Relaxed structures: amorphous SiO2/HfO2 with an oxide layer of 75% Bi and 25% B

Each slab has the added oxide between SiO2 below and HfO2 above. Learned potentials melted, quenched and relaxed it. DFT then relaxed only its middle, for up to 12 steps.

A slab (B2Bi6Hf24O108Si24), relaxed in r2SCAN:
164
Lattice="10.5 0 0 0 10.5 0 0 0 30" pbc="T T F"
O 0.076 7.246 5.42
O 2.615 6.814 5.595
O 7.717 6.801 5.949
O 3.907 4.44 6
O 5.443 2.107 6.086
O 6.523 4.466 6.137
O 1.752 9.341 6.061
O 3.986 0.092 6.246
O 5.176 6.732 6.238
Si 1.427 7.761 6.171
Si 9.23 7.217 6.349
Si 3.738 6.014 6.428
O 6.92 10.473 6.432
O 9.103 8.836 6.534
Si 5.208 3.607 6.563
Si 6.545 5.991 6.705
Si 5.449 0.635 6.766
Si 2.524 10.424 6.993
O 1.488 1.186 7.219
Si 8.323 10.082 7.202
O 9.348 0.839 7.404
O 10.342 3.313 7.433
O 9.539 5.99 7.393
O 1.266 7.563 7.788
Si 0.108 1.765 7.913
O 3.376 6.123 8.013
O 5.057 3.62 8.18
Si 10.142 4.735 8.213
O 5.37 0.556 8.385
O 6.45 5.825 8.355
O 2.964 9.984 8.512
O 7.96 9.428 8.629
O 1.083 5.178 8.824
Si 2.001 6.512 8.784
Si 5.653 4.68 9.243
Si 4.172 0.146 9.391
O 9.135 4.459 9.453
O 0.224 1.795 9.551
O 3.65 1.503 10.103
O 4.461 5.196 10.243
O 2.305 7.162 10.215
Si 8.227 9.497 10.219
O 6.617 3.887 10.257
O 7.974 0.574 10.534
O 4.756 9.642 10.493
O 9.763 8.992 10.609
Si 9.53 4.842 10.979
O 9.854 6.404 10.989
Si 0.319 2.271 11.111
O 0.323 3.894 11.302
O 7.296 8.676 11.266
Si 3.232 1.783 11.635
Si 9.993 7.822 11.743
O 1.637 1.634 11.793
Si 4.198 4.797 11.794
Si 2.445 7.291 11.817
Si 6.893 3.883 11.861
Si 8.116 1.198 12.016
O 3.594 3.306 12.026
O 8.337 4.58 12.037
O 9.611 1.792 12.065
Si 4.508 9.622 12.086
O 6.978 2.318 12.27
O 3.361 8.51 12.333
O 3.142 5.904 12.381
O 0.991 7.707 12.399
O 3.946 0.612 12.531
O 5.656 4.72 12.54
O 8.966 8.08 12.955
Si 7.429 8.94 12.982
O 5.721 9.206 13.041
O 7.998 0.021 13.112
O 7.41 8.61 14.679
O 7.367 3.435 14.797
O 4.705 7.07 15.269
Bi 4.035 9.051 15.337
O 8.036 5.684 15.382
Bi 9.325 9.259 15.391
B 8.037 4.34 15.559
Bi 3.533 5.106 15.634
O 8.982 0.787 16.067
Bi 0.655 1.999 16.319
O 1.907 6.327 16.277
Bi 7.216 1.924 16.352
Bi 6.675 6.902 16.404
O 8.697 3.726 16.666
O 5.45 9.572 16.731
O 2.128 3.658 16.757
O 5.311 4.911 16.862
O 2.736 8.481 16.927
O 1.587 0.314 16.981
B 1.843 7.42 17.056
O 8.643 8.553 17.193
O 0.942 7.707 18.061
O 0.06 2.598 18.313
O 6.996 3.019 18.495
O 3.673 0.42 18.633
O 7.183 0.423 18.584
O 7.339 5.567 18.577
O 3.812 3.087 18.683
Hf 1.962 4.124 18.724
O 0.155 5.215 18.654
O 3.474 5.578 18.667
Hf 1.999 9.607 18.688
Hf 5.363 9.78 18.715
Hf 8.935 4.125 18.754
Hf 5.355 4.35 18.874
O 0.034 10.285 18.946
Hf 8.652 9.494 18.958
O 4.017 8.421 19.224
O 6.776 8.407 19.317
Hf 0.276 6.742 20.041
Hf 0.139 1.453 20.141
O 9.121 7.911 20.098
Hf 3.666 1.714 20.186
Hf 7.106 1.733 20.205
O 1.81 2.743 20.213
O 8.931 2.758 20.245
Hf 7.367 6.733 20.201
Hf 3.45 6.84 20.218
O 1.782 8.043 20.343
O 5.457 2.929 20.515
O 5.427 5.789 20.494
O 1.958 0.279 20.573
O 5.43 0.324 20.598
O 8.947 5.424 20.605
O 1.871 5.457 20.632
O 8.782 0.276 20.674
O 0.162 1.421 22.297
O 3.652 1.42 22.296
O 7.159 1.416 22.294
O 0.165 6.668 22.277
O 3.648 6.668 22.279
O 7.158 6.662 22.275
O 0.16 4.138 22.489
O 3.66 4.139 22.489
O 7.16 4.133 22.48
O 0.163 9.392 22.479
O 3.658 9.393 22.479
O 7.16 9.388 22.473
Hf 1.91 0.011 22.777
Hf 5.41 0.006 22.771
Hf 8.912 0.005 22.772
Hf 5.411 5.25 22.763
Hf 8.91 5.249 22.763
Hf 1.91 5.256 22.768
Hf 0.16 2.669 23.884
Hf 3.66 2.669 23.883
Hf 7.16 2.667 23.88
Hf 0.162 7.916 23.864
Hf 3.658 7.917 23.865
Hf 7.16 7.914 23.859
O 5.41 1.37 24.249
O 1.909 6.623 24.242
O 5.408 6.621 24.23
O 8.911 6.619 24.231
O 1.909 1.373 24.259
O 8.91 1.369 24.252
O 1.91 3.818 24.302
O 5.413 3.815 24.302
O 8.906 3.814 24.301
O 1.91 9.066 24.296
O 5.412 9.062 24.291
O 8.909 9.059 24.289

A slab (B2Bi6Hf24O108Si24), relaxed in r2SCAN:
164
Lattice="10.5 0 0 0 10.5 0 0 0 30" pbc="T T F"
O 3.287 2.171 5.526
O 3.533 9.895 5.471
O 1.272 0.677 5.559
O 3.229 7.18 5.82
O 9.991 2.781 5.913
O 2.45 4.68 6.037
Si 2.821 0.724 6.073
O 5.011 3.895 6.214
O 9.232 0.253 6.262
Si 0.002 1.269 6.32
O 7.404 2.807 6.37
Si 3.462 3.5 6.433
Si 3.416 8.642 6.501
Si 2.376 6.126 6.731
Si 8.826 3.444 6.841
O 8.62 5.064 6.94
O 0.836 6.633 6.893
Si 6.089 3.212 7.217
O 1.993 8.897 7.297
O 4.726 8.61 7.434
O 7.237 9.408 7.388
O 6.768 6.92 7.634
Si 8.752 9.887 7.562
O 3.221 0.674 7.68
O 9.786 8.64 7.734
Si 0.744 7.982 7.823
O 0.48 1.343 7.88
O 5.498 1.942 8.04
O 3.233 3.182 8.032
Si 7.53 5.58 8.056
Si 6.188 8.374 8.052
O 3.021 6.167 8.246
O 6.457 4.384 8.269
O 9.069 2.975 8.383
Si 3.953 1.817 8.581
O 8.807 0.345 8.881
Si 9.789 1.639 8.94
O 0.762 7.881 9.391
O 8.152 5.653 9.626
O 6.445 8.757 9.607
Si 3.494 6.147 9.825
O 4.911 6.918 9.943
O 3.917 1.582 10.152
O 0.648 5.537 10.443
O 10.103 1.76 10.487
O 3.459 4.748 10.701
Si 1.057 7.105 10.723
Si 5.341 8.328 10.689
O 2.664 7.157 10.793
O 4.387 9.629 10.858
O 7.488 3.39 10.955
Si 8.008 4.929 11.09
Si 4.67 0.665 11.27
O 6.273 1.056 11.356
O 1.44 0.262 11.694
Si 0.549 1.575 11.762
Si 0.492 4.667 11.814
O 0.979 3.122 11.941
O 9.383 4.812 12.031
O 0.399 7.849 11.966
Si 6.958 2.352 12.079
O 6.945 5.677 12.063
O 5.845 8.011 12.175
Si 3.232 4.858 12.354
O 4.072 1.04 12.718
O 1.693 5.353 12.714
O 4.325 5.94 12.839
Si 5.837 6.551 12.87
O 5.816 3.041 12.989
Hf 0.602 9.444 13.066
O 10.256 1.108 13.179
O 8.134 2.042 13.152
O 3.37 3.517 13.234
Si 4.454 2.364 13.603
B 9.316 1.996 13.819
O 9.527 8.832 14.209
O 6.161 6.707 14.423
O 1.946 9.184 14.38
O 9.674 2.666 14.94
B 9.562 7.648 14.87
O 0.122 6.796 15.012
O 4.615 1.965 15.123
Bi 7.278 5.305 15.453
Bi 2.625 7.582 15.543
O 8.528 7.246 15.777
O 4.077 8.898 16.279
Bi 3.926 0.477 16.628
Hf 10.285 3.121 16.821
O 1.071 4.863 16.837
Bi 9.872 10.437 16.822
O 1.03 1.451 16.949
O 8.94 4.699 17.054
Hf 10.125 6.378 17.061
O 1.11 7.98 17.114
O 6.293 5.925 17.153
O 8.916 1.727 17.506
Bi 6.716 8.284 17.647
O 5.738 0.214 17.754
O 6.919 3.237 18.233
O 8.447 6.93 18.442
O 8.237 9.894 18.421
O 2.949 6.615 18.639
O 0.341 10.083 18.613
Hf 7.201 1.348 18.724
O 3.087 3.092 18.663
O 0.487 3.247 18.81
Hf 1.847 4.752 18.759
Hf 7.131 5.021 18.828
O 2.834 10.156 18.752
O 0.36 6.18 19.064
Hf 1.702 8.402 19.066
Hf 1.502 1.431 19.157
O 5.635 7.726 19.399
O 5.385 4.89 19.891
O 5.549 1.73 19.983
Hf 4.214 6.601 20.212
Bi 4.538 10.216 20.19
Hf 4.265 3.167 20.293
Hf 9.332 6.854 20.339
Hf 9.45 10.124 20.294
O 0.268 8.383 20.44
O 8.026 1.067 20.539
O 0.324 1.069 20.599
O 8.16 5.182 20.566
O 3.021 1.433 20.695
O 2.852 4.881 20.666
O 3.05 8.289 20.68
O 8.193 8.429 20.796
O 4.091 3.134 22.38
O 9.343 3.128 22.396
O 4.092 6.635 22.376
O 9.343 6.631 22.397
O 4.09 10.137 22.38
O 9.341 10.127 22.394
O 1.565 3.134 22.578
O 6.817 3.137 22.585
O 1.563 6.634 22.574
O 6.819 6.638 22.585
O 1.563 10.131 22.575
O 6.815 10.14 22.587
Hf 2.683 1.383 22.861
Hf 7.933 1.387 22.881
Hf 2.681 4.886 22.861
Hf 7.934 4.886 22.881
Hf 2.681 8.383 22.859
Hf 7.933 8.389 22.879
Hf 0.103 3.13 23.976
Hf 5.343 3.138 23.968
Hf 0.101 6.631 23.976
Hf 5.343 6.638 23.965
Hf 0.101 10.129 23.974
Hf 5.342 10.139 23.968
O 4.052 1.39 24.337
O 9.311 1.38 24.349
O 4.051 4.891 24.335
O 4.051 8.388 24.333
O 1.253 1.38 24.393
O 6.494 1.39 24.403
O 1.249 4.885 24.393
O 6.491 4.888 24.398
O 9.306 4.879 24.354
O 1.25 8.378 24.393
O 6.491 8.39 24.399
O 9.306 8.387 24.353

A slab (B2Bi6Hf24O108Si24), relaxed in r2SCAN:
164
Lattice="10.5 0 0 0 10.5 0 0 0 29" pbc="T T F"
O 6.418 1.572 5.119
O 6.151 4.342 5.145
O 4.098 6.416 5.12
O 1.29 6.825 5.165
O 8.534 3.008 5.292
O 9.166 7.465 5.265
O 7.341 9.453 5.426
O 0.769 2.7 5.691
Si 6.956 3.012 5.689
O 6.619 6.899 5.697
O 4.811 10.078 5.684
O 10.021 4.987 5.754
Si 5.498 5.743 5.753
Si 6.309 0.128 5.879
Si 10.364 6.546 5.895
Si 2.75 7.057 5.859
Si 7.791 7.989 5.979
O 2.642 0.963 6.149
Si 9.867 3.431 6.1
O 2.774 8.665 6.09
Si 3.431 10.082 6.513
Si 2.055 2.389 6.647
O 3.116 3.634 6.668
O 6.863 2.955 7.322
O 5.06 5.32 7.259
O 2.64 6.227 7.253
O 6.517 0.387 7.464
O 10.346 6.828 7.506
Si 3.524 4.917 7.612
O 8.091 8.083 7.587
O 9.66 3.035 7.674
O 3.594 10.123 8.12
O 1.585 2.335 8.206
Si 6.589 1.735 8.349
Si 9.029 7.041 8.426
O 8.13 5.674 8.6
Si 0.141 2.8 8.92
O 5.082 2.002 8.973
O 3.441 4.765 9.172
O 7.707 1.236 9.489
O 1.357 9.498 9.559
Si 2.998 9.652 9.571
O 9.605 7.756 9.717
O 10.133 4.15 9.763
O 10.276 1.599 9.882
Si 8.612 4.767 9.962
O 3.701 8.294 10.052
O 7.33 3.771 10.187
Bi 5.588 7.396 10.231
Si 4.284 1.782 10.398
Si 0.113 8.833 10.419
O 3.519 0.381 10.529
Si 8.942 0.983 10.579
Si 3.511 4.514 10.749
O 3.181 2.925 10.835
O 9.511 9.964 10.855
O 5.091 4.68 11.241
O 8.629 5.641 11.327
O 5.533 2.066 11.407
Si 6.281 3.522 11.427
O 2.599 5.638 11.407
O 0.884 7.935 11.515
O 8.613 1.701 11.974
O 6.068 7.967 12.002
Si 1.484 6.578 12.198
O 0.264 5.552 12.373
B 9.404 5.655 12.506
O 7.001 3.55 12.85
Si 7.957 2.269 13.412
O 2.253 7.155 13.467
O 8.85 5.742 13.715
O 7.086 1.072 14.019
Bi 5.537 10.083 14.093
O 3.869 0.934 14.184
B 3.221 6.49 14.223
Bi 6.794 6.597 14.236
O 9.004 2.942 14.39
Bi 4.327 3.032 14.381
O 4.365 7.2 14.486
O 2.982 5.202 14.591
Bi 1.606 0.108 14.713
O 7.445 8.488 14.714
O 10.414 9.127 15.076
Hf 9.393 4.563 15.674
O 2.45 9.045 15.731
O 5.802 3.023 15.823
O 0.317 5.974 15.919
O 3.155 3.053 16.047
O 7.626 5.655 16
Bi 8.633 9.796 15.998
O 5.365 9.803 16.198
O 0.502 3.337 16.261
O 0.971 0.743 16.546
Hf 2.11 4.748 16.504
Hf 4.194 7.99 16.468
Hf 0.855 7.878 16.592
O 2.627 6.747 16.669
O 5.726 6.87 16.984
Si 0.438 2.054 17.334
Si 6.893 5.875 17.523
O 9.423 8.521 17.452
Hf 5.014 3.146 17.631
O 9.033 4.383 17.563
O 9.435 1.636 17.805
O 3.627 4.682 17.863
O 3.988 1.413 18.011
O 6.326 4.535 18.181
O 3.953 8.889 18.19
Hf 5.354 10.402 18.362
O 1.24 8.044 18.49
O 6.523 1.673 18.63
O 1.396 2.484 18.555
O 7.908 6.544 18.596
O 6.973 9.343 18.72
O 1.034 5.169 18.764
Hf 9.541 5.147 19.274
Hf 8.63 8.5 19.376
Hf 8.355 1.624 19.492
Hf 2.766 1.497 19.649
Hf 2.834 5.121 19.656
Hf 2.614 8.749 19.679
O 1.626 10.438 19.797
O 9.264 3.325 20.109
O 3.812 3.355 20.091
O 3.635 6.858 20.076
O 4.249 10.413 20.122
O 9.167 10.368 20.052
O 9.691 6.957 20.193
O 2.835 1.612 21.759
O 8.085 1.612 21.762
O 2.835 5.114 21.759
O 8.085 5.113 21.761
O 2.835 8.612 21.759
O 8.085 8.611 21.761
O 0.112 1.609 21.961
O 5.364 1.611 21.957
O 0.113 5.109 21.959
O 5.364 5.111 21.956
O 0.113 8.61 21.958
O 5.363 8.612 21.956
Hf 4.252 3.362 22.242
Hf 9.501 3.359 22.247
Hf 4.251 6.861 22.241
Hf 9.5 6.859 22.247
Hf 4.252 10.363 22.243
Hf 9.502 10.358 22.246
Hf 1.588 1.609 23.346
Hf 6.837 1.61 23.347
Hf 1.588 5.108 23.346
Hf 6.838 5.111 23.346
Hf 1.589 8.608 23.345
Hf 6.836 8.611 23.346
O 2.883 3.361 23.714
O 8.133 3.362 23.72
O 2.885 6.862 23.717
O 8.134 6.861 23.721
O 2.885 10.361 23.715
O 8.134 10.36 23.719
O 0.443 3.359 23.774
O 5.692 3.362 23.77
O 0.444 6.859 23.771
O 5.693 6.862 23.768
O 0.443 10.358 23.771
O 5.692 10.362 23.768

A slab (B2Bi6Hf24O108Si24), relaxed in r2SCAN:
164
Lattice="10.5 0 0 0 10.5 0 0 0 29" pbc="T T F"
O 2.559 4.74 5.039
O 5.259 4.156 5.108
O 4.433 6.752 5.052
O 10.474 4.151 5.376
Si 4.066 5.213 5.486
O 2.59 8.597 5.485
O 5.133 9.379 5.548
O 5.955 1.586 5.593
O 7.864 3.404 5.786
O 10.284 9.016 5.763
Si 4.122 8.143 5.891
Si 6.244 3.152 5.973
Si 1.242 4.993 5.99
O 0.971 6.608 6.022
O 7.634 10.082 6.05
Si 6.064 0.06 6.207
Si 1.165 8.214 6.193
Si 9.262 3.897 6.45
Si 8.955 9.348 6.689
O 3.843 5.244 7.085
O 9.126 5.378 7.092
O 8.441 7.936 7.263
O 5.896 3.523 7.519
O 1.379 4.453 7.542
O 4.256 7.725 7.49
O 5.434 0.229 7.706
O 9.848 2.943 7.665
O 1.408 8.662 7.726
O 6.817 6.023 7.866
Si 8.358 6.497 7.943
O 9.446 10.3 7.903
Si 3.867 6.323 8.279
Si 0.545 3.571 8.639
Si 6.134 4.733 8.58
O 2.526 6.531 9.064
Si 1.702 7.914 9.103
Si 5.731 0.158 9.291
O 4.864 5.505 9.281
O 1.516 2.541 9.392
O 7.312 0.05 9.462
O 8.588 6.423 9.511
Si 8.919 10.402 9.496
O 0.326 7.367 9.621
O 7.083 4.111 9.731
O 0.001 4.65 9.781
O 5.102 9.3 9.921
O 2.516 8.891 10.057
O 9.417 1.3 10.156
O 5.125 1.37 10.189
Si 9.997 6.127 10.212
O 9.167 9.181 10.572
Si 1.647 2.072 10.95
Si 3.872 8.939 10.879
O 1.363 0.526 11.175
Si 6.998 4.003 11.346
Si 9.445 1.994 11.636
Si 4.719 2.115 11.601
O 3.115 2.471 11.569
O 5.473 3.558 11.656
O 9.792 6.624 11.733
O 0.381 2.795 11.769
O 8.1 2.883 11.803
O 4.261 7.666 11.867
Si 9.468 8.25 11.928
O 7.335 5.362 12.119
O 3.668 9.935 12.177
O 0.256 8.791 12.691
O 9.382 0.902 12.849
O 8.124 8.248 12.886
O 5.257 1.398 12.953
Bi 6.97 0.025 13.159
Si 4.019 8.66 13.191
Bi 0.95 0.135 13.259
Bi 7.076 6.49 13.806
O 2.756 8.256 14.047
O 5.436 8.945 13.953
Bi 3.796 3.673 14.741
O 5.828 4.356 14.978
O 7.312 0.192 15.25
O 8.363 5.514 15.321
O 1.788 2.288 15.352
O 0.119 9.754 15.502
O 2.971 10.364 15.679
Hf 1.949 8.568 15.881
O 4.179 2.142 16.245
Si 2.686 1.338 16.251
O 0.62 7.157 16.34
Bi 5.572 9.51 16.314
O 3.202 4.769 16.413
Bi 10.221 5.131 16.401
O 3.449 7.192 16.411
Hf 8.973 10.007 16.467
Hf 7.013 4.336 16.555
O 7.446 8.518 16.619
B 3.018 6.021 16.923
O 8.746 3.494 17.214
O 6.582 5.846 17.74
O 9.24 0.851 17.917
O 2.567 1.241 17.919
O 1.976 9.018 17.901
O 5.717 0.505 17.99
O 5.968 3.382 17.977
O 2.212 6.014 18.093
O 9.45 6.217 18.063
O 9.495 8.77 18.061
Hf 4.422 2.209 18.387
Hf 7.77 7.417 18.43
Hf 0.639 7.506 18.535
O 5.616 8.188 18.585
Hf 9.127 2.753 19.092
O 0.461 3.672 19.172
B 4.569 7.805 19.437
O 3.895 3.857 19.462
Hf 6.084 4.894 19.612
Hf 2.189 10.287 19.562
Hf 2.008 4.727 19.696
O 7.656 9.085 19.732
Hf 5.867 10.029 19.722
Hf 9.411 10.176 19.685
O 7.703 3.832 19.837
O 4.391 6.563 19.945
O 3.953 8.972 19.887
O 0.559 1.045 20.042
O 0.642 9.004 19.986
O 4.19 1.039 20.057
O 7.897 1.163 20.09
O 0.856 6.34 20.138
O 7.336 6.452 20.108
O 2.391 5.16 21.742
O 5.892 5.161 21.742
O 9.394 5.16 21.741
O 2.393 10.409 21.743
O 5.891 10.41 21.743
O 9.394 10.41 21.744
O 2.392 2.435 21.935
O 5.892 2.436 21.938
O 9.39 2.436 21.935
O 2.392 7.687 21.933
O 5.892 7.687 21.937
O 9.392 7.686 21.935
Hf 0.64 1.321 22.225
Hf 4.142 1.32 22.226
Hf 7.641 1.321 22.226
Hf 0.641 6.571 22.224
Hf 4.141 6.572 22.224
Hf 7.641 6.572 22.224
Hf 2.392 3.906 23.325
Hf 5.892 3.907 23.325
Hf 9.392 3.907 23.325
Hf 2.392 9.156 23.326
Hf 5.893 9.157 23.327
Hf 9.393 9.156 23.327
O 0.641 2.76 23.748
O 0.641 5.201 23.698
O 4.141 5.201 23.698
O 7.644 5.2 23.698
O 0.642 8.009 23.75
O 7.642 10.449 23.7
O 0.643 10.451 23.7
O 4.142 10.45 23.701
O 4.142 2.76 23.751
O 7.641 2.759 23.753
O 4.141 8.009 23.75
O 7.643 8.008 23.752

A slab (B2Bi6Hf24O108Si24), relaxed in r2SCAN:
164
Lattice="10.5 0 0 0 10.5 0 0 0 29" pbc="T T F"
O 8.712 0.802 5.072
O 3.571 0.845 5.239
O 0.924 1.578 5.186
O 3.072 6.178 5.228
O 9.361 3.34 5.314
O 2.744 3.464 5.327
O 8.337 8.736 5.513
O 6.132 10.405 5.47
O 0.664 5.128 5.635
Si 9.87 1.815 5.651
O 8.807 6.131 5.723
O 4.128 8.732 5.697
Si 2.43 1.911 5.756
Si 7.721 10.218 5.815
Si 2.249 4.91 5.876
Si 4.583 10.281 5.997
Si 9.651 4.77 6.057
Si 3.612 7.319 6.284
Si 8.448 7.494 6.553
O 4.711 6.505 7.162
O 7.008 7.413 7.247
O 9.931 1.533 7.255
O 2.352 7.602 7.293
O 2.51 1.845 7.383
O 7.852 10.403 7.428
O 2.392 4.998 7.501
O 4.439 0.126 7.6
O 9.295 4.494 7.63
O 9.434 7.773 7.831
O 7.606 2.42 7.924
O 6.715 4.896 8.012
Si 6.062 6.389 8.022
Si 8.604 1.15 8.109
Si 2.115 6.365 8.332
Si 3.667 1.329 8.401
Si 7.96 3.932 8.382
O 4.771 2.489 8.777
O 0.636 6.16 8.928
Si 10.038 7.276 9.223
O 9.052 0.924 9.615
O 3.004 6.75 9.621
O 5.829 6.812 9.56
O 3.203 0.602 9.787
O 0.118 8.623 9.859
O 8.339 3.855 9.967
O 8.856 6.702 10.193
Si 4.446 3.223 10.264
O 2.914 3.782 10.328
O 5.441 4.438 10.632
Bi 8.911 9.614 10.583
O 0.37 3.661 10.836
Si 5.615 6.031 10.967
Si 2.812 6.894 11.216
Si 3.809 0.602 11.306
Si 9.308 3.687 11.254
O 4.513 2.073 11.428
Si 1.786 4.111 11.465
O 1.81 5.731 11.749
O 4.995 10.047 11.682
Si 8.517 6.451 11.791
O 4.317 6.604 11.763
O 2.22 8.291 11.78
O 6.894 6.337 11.896
O 10.451 10.094 11.994
O 9.019 2.359 12.133
O 9.112 5 12.21
O 2.54 0.307 12.298
Si 1.459 9.58 12.462
O 9.113 7.668 12.646
O 2.066 3.409 12.878
O 7.378 9.739 12.937
Si 5.789 9.871 13.118
B 8.434 1.88 13.275
O 7.223 2.488 13.625
Hf 9.302 9.424 13.796
O 5.118 8.598 13.861
O 5.352 0.657 14.038
O 1.016 9.2 13.981
O 9.038 0.964 14.075
O 4.728 3.22 14.413
Si 5.909 2.097 14.533
Bi 2.707 2.866 14.754
Bi 2.108 6.922 14.847
B 5.313 7.611 14.783
O 4.244 6.768 15.064
O 7.444 5.055 15.444
O 9.14 8.431 15.426
O 6.439 7.423 15.526
O 2.212 4.813 15.576
Bi 8.472 3.347 15.989
O 6.436 2.1 16.055
O 9.934 5.301 16.117
Hf 8.459 6.728 16.198
Bi 5.517 5.383 16.759
O 1.589 7.21 16.863
Hf 1.047 4.87 17.301
O 2.072 3.081 17.538
O 7.269 0.185 17.832
O 4.439 6.952 17.826
O 9.679 7.352 17.803
O 1.959 10.455 17.814
O 4.659 0.217 17.916
O 10.146 3.338 17.905
O 4.713 3.416 17.888
O 7.477 3.55 17.904
O 7.304 6.458 17.929
Bi 5.913 8.862 17.939
O 9.98 10.497 17.956
Hf 0.672 8.772 18.094
Hf 6.037 1.823 18.199
Hf 0.834 1.6 18.323
O 2.091 5.301 18.995
Hf 8.51 -0.001 19.4
Hf 3.403 3.475 19.356
Hf 8.586 7.096 19.447
O 2.12 8.519 19.424
Hf 3.335 10.445 19.395
Hf 8.755 3.37 19.453
Hf 3.388 6.867 19.459
O 7.391 8.746 19.577
O 2.169 1.706 19.748
O 7.421 1.788 19.744
O 9.958 1.714 19.904
O 4.676 1.774 19.897
O 9.47 5.25 19.865
O 9.945 8.724 19.886
O 4.614 8.754 19.861
O 4.503 5.178 19.98
O 3.449 3.469 21.564
O 8.704 3.487 21.564
O 3.455 6.958 21.57
O 8.707 6.987 21.562
O 3.448 10.482 21.573
O 8.701 10.476 21.572
O 0.726 3.481 21.765
O 5.978 3.478 21.751
O 0.734 6.981 21.762
O 5.98 6.975 21.753
O 0.727 10.478 21.778
O 5.973 10.479 21.767
Hf 4.858 5.225 22.048
Hf 10.114 5.233 22.049
Hf 4.857 1.73 22.054
Hf 10.114 1.73 22.056
Hf 4.865 8.724 22.051
Hf 10.114 8.728 22.061
Hf 7.442 3.483 23.144
Hf 7.448 6.978 23.144
Hf 2.198 3.477 23.153
Hf 2.197 6.972 23.155
Hf 2.199 10.476 23.161
Hf 7.445 10.48 23.152
O 3.488 1.729 23.53
O 8.734 1.737 23.518
O 3.487 5.216 23.524
O 8.734 5.237 23.515
O 3.489 8.72 23.518
O 8.737 8.729 23.527
O 1.047 1.731 23.586
O 6.295 1.736 23.577
O 1.044 5.231 23.582
O 6.293 5.229 23.573
O 1.049 8.723 23.591
O 6.298 8.726 23.576

A slab (B2Bi6Hf24O108Si24), relaxed in r2SCAN:
164
Lattice="10.5 0 0 0 10.5 0 0 0 30" pbc="T T F"
O 4.519 5.859 5.49
O 6.736 7.377 5.629
O 4.384 8.617 5.591
O 4.951 3.143 5.824
O 5.227 0.574 6.026
O 8.844 5.83 5.967
Si 5.155 7.275 6.012
O 8.979 3.137 6.166
O 2.621 10.382 6.278
O 0.638 4.596 6.423
Si 4.517 4.554 6.481
Si 4.161 9.939 6.498
Si 8.043 7.101 6.563
O 9.036 8.365 6.625
O 8.569 0.456 6.672
O 1.422 2.11 6.733
Si 9.541 4.578 6.682
Si 5.426 1.963 6.841
Si 8.461 1.982 7.188
O 3.075 4.313 7.174
Si 1.598 0.597 7.314
Si 1.624 3.633 7.288
O 6.899 2.22 7.407
Si 9.264 9.726 7.462
O 0.322 10.137 7.507
O 5.689 4.797 7.587
O 5.017 7.252 7.639
O 7.51 6.721 8.061
O 4.37 9.854 8.137
O 4.508 1.939 8.195
O 9.303 4.631 8.316
Si 6.006 6.187 8.36
O 9.339 2.092 8.569
O 2.257 0.732 8.792
O 1.1 3.578 8.841
O 8.564 9.489 8.929
Si 3.866 0.668 8.979
Si 10.008 3.449 9.201
O 5.726 5.9 9.903
Si 8.216 9.705 10.494
O 4.109 0.703 10.577
O 7.058 0.298 10.746
O 6.748 3.396 10.744
O 10.036 3.62 10.811
O 7.64 8.237 10.965
Si 6.092 4.821 11.068
O 9.562 10.179 11.286
O 1.986 4.726 11.48
O 1.673 0.124 11.818
O 4.672 4.362 11.757
Si 3.294 0.062 11.937
Si 0.442 4.393 11.919
O 3.66 8.976 11.882
Bi 6.053 1.681 11.951
O 7.011 5.752 12.047
O 10.178 5.774 12.247
Si 7.209 7.357 12.249
O 0.43 8.27 12.322
Si 0.285 9.912 12.329
Si 3.312 4.929 12.399
O 3.55 6.486 12.715
O 5.831 7.894 12.905
Si 4.207 7.939 12.975
O 4.066 0.887 13.059
Si 10.057 7.14 13.065
O 0.582 3.561 13.302
O 8.481 7.531 13.258
O 3.121 4.049 13.766
O 10.464 10.394 13.824
Si 1.704 3.633 14.475
O 3.738 8.413 14.45
O 0.097 7.108 14.604
O 6.52 2.53 14.66
O 7.703 0.518 14.946
B 7.747 1.902 14.877
O 8.928 2.547 14.999
O 1.633 2.262 15.313
Bi 9.385 9.467 15.397
O 1.418 4.791 15.57
Bi 5.837 4.235 15.8
O 9.221 5.514 15.765
B 10.219 6.406 15.757
Si 4.354 8.053 15.92
O 5.931 8.419 15.885
O 4.01 6.479 16.222
Bi 3.061 1.315 16.458
Bi 6.162 10.405 16.537
O 4.218 3.179 16.721
Bi 9.596 3.583 16.653
O 0.421 6.825 16.895
O 0.353 9.685 16.869
Hf 2.257 5.936 16.998
O 7.471 3.777 17.08
O 3.644 8.964 17.056
O 7.886 9.72 17.388
O 2.391 4.655 18.438
O 2.623 1.826 18.489
Hf 0.386 8.58 18.508
O 8.866 2.275 18.718
O 5.548 4.687 18.711
O 2.233 7.232 18.664
O 5.569 9.938 18.735
O 5.625 2.115 18.838
O 9.061 7.428 18.754
O 5.706 7.491 18.879
Hf 3.946 3.459 19.039
Hf 7.204 3.372 19.091
Hf 3.863 8.734 19.166
Hf 7.432 8.726 19.15
O 1.943 9.698 19.278
O 9.698 9.851 19.495
O 0.291 4.987 20.113
O 7.595 4.999 20.191
Hf 2.242 0.886 20.314
Hf 9.117 1.029 20.288
Hf 2.039 5.948 20.313
Hf 5.641 6.078 20.275
Hf 5.645 0.775 20.362
Hf 9.268 6.212 20.364
O 3.837 4.894 20.531
O 7.387 10.235 20.483
O 3.951 10.174 20.626
O 3.894 7.415 20.749
O 0.46 1.774 20.775
O 3.85 2.22 20.761
O 7.325 2.232 20.836
O 7.398 7.448 20.828
O 0.475 7.464 20.75
O 2.158 6.26 22.436
O 5.651 6.255 22.44
O 9.15 6.257 22.437
O 2.161 1.004 22.461
O 5.654 1.002 22.462
O 9.148 1.002 22.463
O 2.158 3.531 22.646
O 2.16 8.787 22.634
O 5.663 8.785 22.637
O 9.158 8.786 22.635
O 5.653 3.528 22.657
O 9.154 3.528 22.652
Hf 0.406 2.416 22.944
Hf 3.905 2.413 22.948
Hf 7.403 2.414 22.95
Hf 0.409 7.67 22.915
Hf 3.91 7.668 22.916
Hf 7.408 7.667 22.919
Hf 2.157 5.009 24.025
Hf 5.654 5.009 24.032
Hf 9.155 5.008 24.027
Hf 2.161 10.246 24.038
Hf 5.66 10.246 24.041
Hf 9.158 10.246 24.04
O 0.407 1.042 24.414
O 3.907 1.04 24.423
O 7.403 1.042 24.424
O 0.405 6.3 24.386
O 3.903 6.3 24.394
O 7.403 6.301 24.395
O 0.408 3.861 24.461
O 3.902 3.858 24.469
O 7.406 3.861 24.467
O 0.41 9.098 24.453
O 3.911 9.097 24.453
O 7.412 9.097 24.458
